Relaxed point defects in Ti5Ge3 (P63/mcm)

Each is one defect in a periodic cell, named by the atoms that it adds and removes. Nearby atoms may have rearranged, and its site needn't be the most stable one. Unless it was free, the lattice is the bulk crystal's, which may come from another functional.

One Ti vacancy (Ge36Ti59, net moment 2.6 μB), relaxed in r2SCAN:
95
Lattice="0 0 -10.3883 0 -13.0762 0 -11.3243 6.5381 0" pbc="T T T"
Ti -0.94 -11.453 -9.076
Ge -2.275 -9.085 -9.128
Ti -4.71 -8.184 -9.091
Ti -9.432 -6.525 -9.091
Ge -6.707 -6.538 -9.092
Ti -1.899 -6.536 -9.076
Ti -4.713 -4.903 -9.087
Ge -9.869 -3.966 -9.128
Ge -2.301 -3.993 -9.092
Ge -6.083 -2.549 -9.092
Ti -8.486 -1.626 -9.076
Ti -0.947 -1.63 -9.087
Ge -10.505 -0.026 -9.128
Ti -5.664 -0.005 -9.087
Ge -2.941 0.004 -9.092
Ti -8.507 1.632 -9.091
Ge -6.084 2.54 -9.092
Ge -9.858 3.999 -9.092
Ti 0 -8.717 -7.897
Ti -3.771 -10.888 -7.79
Ti -7.559 -4.36 -7.79
Ti -3.775 -2.179 -7.792
Ti -11.318 2.172 -7.79
Ti -7.55 4.359 -7.79
Ge -1.456 -10.527 -6.504
Ge -5.245 -9.082 -6.49
Ti -2.828 -8.188 -6.497
Ge -0.839 -6.552 -6.504
Ge -8.387 -6.539 -6.49
Ti -5.665 -6.538 -6.493
Ti -10.369 -4.893 -6.497
Ti -2.83 -4.906 -6.492
Ge -5.248 -3.992 -6.492
Ge -9.029 -2.535 -6.504
Ge -1.468 -2.549 -6.492
Ti -6.609 -1.634 -6.492
Ti -9.452 0.005 -6.497
Ge -4.608 0.003 -6.492
Ti -1.885 0.002 -6.492
Ti -6.604 1.637 -6.493
Ge -9.017 2.545 -6.49
Ti -10.379 4.9 -6.493
Ti -3.763 -10.89 -5.194
Ti 0 -8.717 -5.194
Ti -7.562 -4.352 -5.194
Ti 0 -4.373 -5.194
Ti -3.775 -2.179 -5.195
Ti -7.55 4.359 -5.194
Ti -0.956 -11.431 -3.891
Ge -2.295 -9.073 -3.884
Ti -4.716 -8.172 -3.896
Ti -9.439 -6.536 -3.896
Ge -6.716 -6.535 -3.896
Ti -1.872 -6.533 -3.891
Ti -4.721 -4.901 -3.895
Ge -9.869 -3.989 -3.884
Ge -2.307 -3.993 -3.898
Ge -6.08 -2.543 -3.898
Ti -8.497 -1.65 -3.891
Ti -0.945 -1.638 -3.895
Ge -10.485 -0.014 -3.884
Ti -5.659 0.001 -3.895
Ge -2.938 -0.001 -3.898
Ti -8.494 1.632 -3.896
Ge -6.077 2.546 -3.896
Ge -9.856 3.99 -3.896
Ti -3.765 -10.898 -2.598
Ti -0.006 -4.366 -2.598
Ti -7.553 -4.35 -2.598
Ti -3.775 -2.179 -2.598
Ti -7.55 4.359 -2.596
Ti 0 -8.717 -2.491
Ge -1.455 -10.504 -1.26
Ge -5.242 -9.087 -1.297
Ti -2.839 -8.164 -1.312
Ge -0.819 -6.564 -1.26
Ge -8.384 -6.534 -1.297
Ti -5.66 -6.543 -1.302
Ti -10.385 -4.915 -1.312
Ti -2.817 -4.906 -1.297
Ge -5.241 -3.999 -1.296
Ge -9.05 -2.546 -1.26
Ge -1.466 -2.539 -1.296
Ti -6.615 -1.646 -1.297
Ti -9.425 0.002 -1.312
Ge -4.617 0 -1.296
Ti -1.893 0.013 -1.297
Ti -6.611 1.635 -1.302
Ge -9.023 2.545 -1.297
Ti -10.378 4.908 -1.302
Ti -3.764 -10.891 0
Ti -7.56 -4.353 0
Ti 0 -4.371 0
Ti -3.775 -2.179 0
Ti -7.55 4.359 0

One Ge vacancy (Ge35Ti60), relaxed in r2SCAN:
95
Lattice="0 0 -10.3883 0 -13.0762 0 -11.3243 6.5381 0" pbc="T T T"
Ti -0.005 -8.721 -10.385
Ti -7.531 -8.633 -10.38
Ti -7.531 -4.443 -10.38
Ti -0.005 -4.356 -10.385
Ti -0.949 -11.431 -9.09
Ge -2.337 -9.069 -9.09
Ti -4.762 -8.057 -9.09
Ti -9.545 -6.538 -9.09
Ti -1.857 -6.538 -9.09
Ti -4.762 -5.019 -9.09
Ge -9.845 -3.993 -9.09
Ge -2.337 -4.007 -9.09
Ge -6.081 -2.583 -9.09
Ti -8.489 -1.651 -9.09
Ti -0.949 -1.645 -9.09
Ge -10.475 0 -9.09
Ti -5.678 0 -9.09
Ge -2.943 0 -9.09
Ti -8.489 1.651 -9.09
Ge -6.081 2.583 -9.09
Ge -9.845 3.993 -9.09
Ti -0.005 -8.721 -7.794
Ti -7.531 -8.633 -7.799
Ti -7.531 -4.443 -7.799
Ti -0.005 -4.356 -7.794
Ti -3.783 -2.182 -7.789
Ti -3.783 2.182 -7.789
Ge -1.476 -10.528 -6.492
Ge -5.241 -9.063 -6.507
Ti -2.823 -8.167 -6.482
Ge -8.395 -6.538 -6.511
Ge -0.824 -6.538 -6.492
Ti -10.394 -4.901 -6.483
Ti -2.823 -4.909 -6.482
Ge -5.241 -4.013 -6.507
Ge -9.008 -2.559 -6.515
Ge -1.476 -2.548 -6.492
Ti -6.596 -1.654 -6.493
Ti -9.422 0 -6.494
Ge -4.616 0 -6.495
Ti -1.887 0 -6.493
Ti -6.596 1.654 -6.493
Ge -9.008 2.559 -6.515
Ti -10.394 4.901 -6.483
Ti -5.663 -6.538 -6.431
Ti -7.547 -8.717 -5.194
Ti -7.547 -4.359 -5.194
Ti -11.316 -2.183 -5.196
Ti -3.781 -2.182 -5.197
Ti -11.316 2.183 -5.196
Ti -3.781 2.182 -5.197
Ti -0.948 -11.44 -3.896
Ge -2.301 -9.084 -3.896
Ti -4.719 -8.18 -3.896
Ti -9.415 -6.538 -3.896
Ge -6.714 -6.538 -3.896
Ti -1.882 -6.538 -3.896
Ti -4.719 -4.896 -3.896
Ge -9.855 -4.001 -3.896
Ge -2.301 -3.992 -3.896
Ge -6.08 -2.547 -3.896
Ti -8.496 -1.646 -3.896
Ti -0.948 -1.636 -3.896
Ge -10.483 0 -3.896
Ti -5.664 0 -3.896
Ge -2.944 0 -3.896
Ti -8.496 1.646 -3.896
Ge -6.08 2.547 -3.896
Ge -9.855 4.001 -3.896
Ti -7.547 -8.717 -2.597
Ti -7.547 -4.359 -2.597
Ti -11.316 -2.183 -2.595
Ti -3.781 -2.182 -2.594
Ti -11.316 2.183 -2.595
Ti -3.781 2.182 -2.594
Ti -5.663 -6.538 -1.36
Ge -1.476 -10.528 -1.299
Ge -5.241 -9.063 -1.284
Ti -2.823 -8.167 -1.309
Ge -8.395 -6.538 -1.28
Ge -0.824 -6.538 -1.299
Ti -10.394 -4.901 -1.308
Ti -2.823 -4.909 -1.309
Ge -5.241 -4.013 -1.284
Ge -9.008 -2.559 -1.277
Ge -1.476 -2.548 -1.299
Ti -6.596 -1.654 -1.298
Ti -9.422 0 -1.297
Ge -4.616 0 -1.296
Ti -1.887 0 -1.299
Ti -6.596 1.654 -1.298
Ge -9.008 2.559 -1.277
Ti -10.394 4.901 -1.308
Ti -3.783 -2.182 -0.002
Ti -3.783 2.182 -0.002
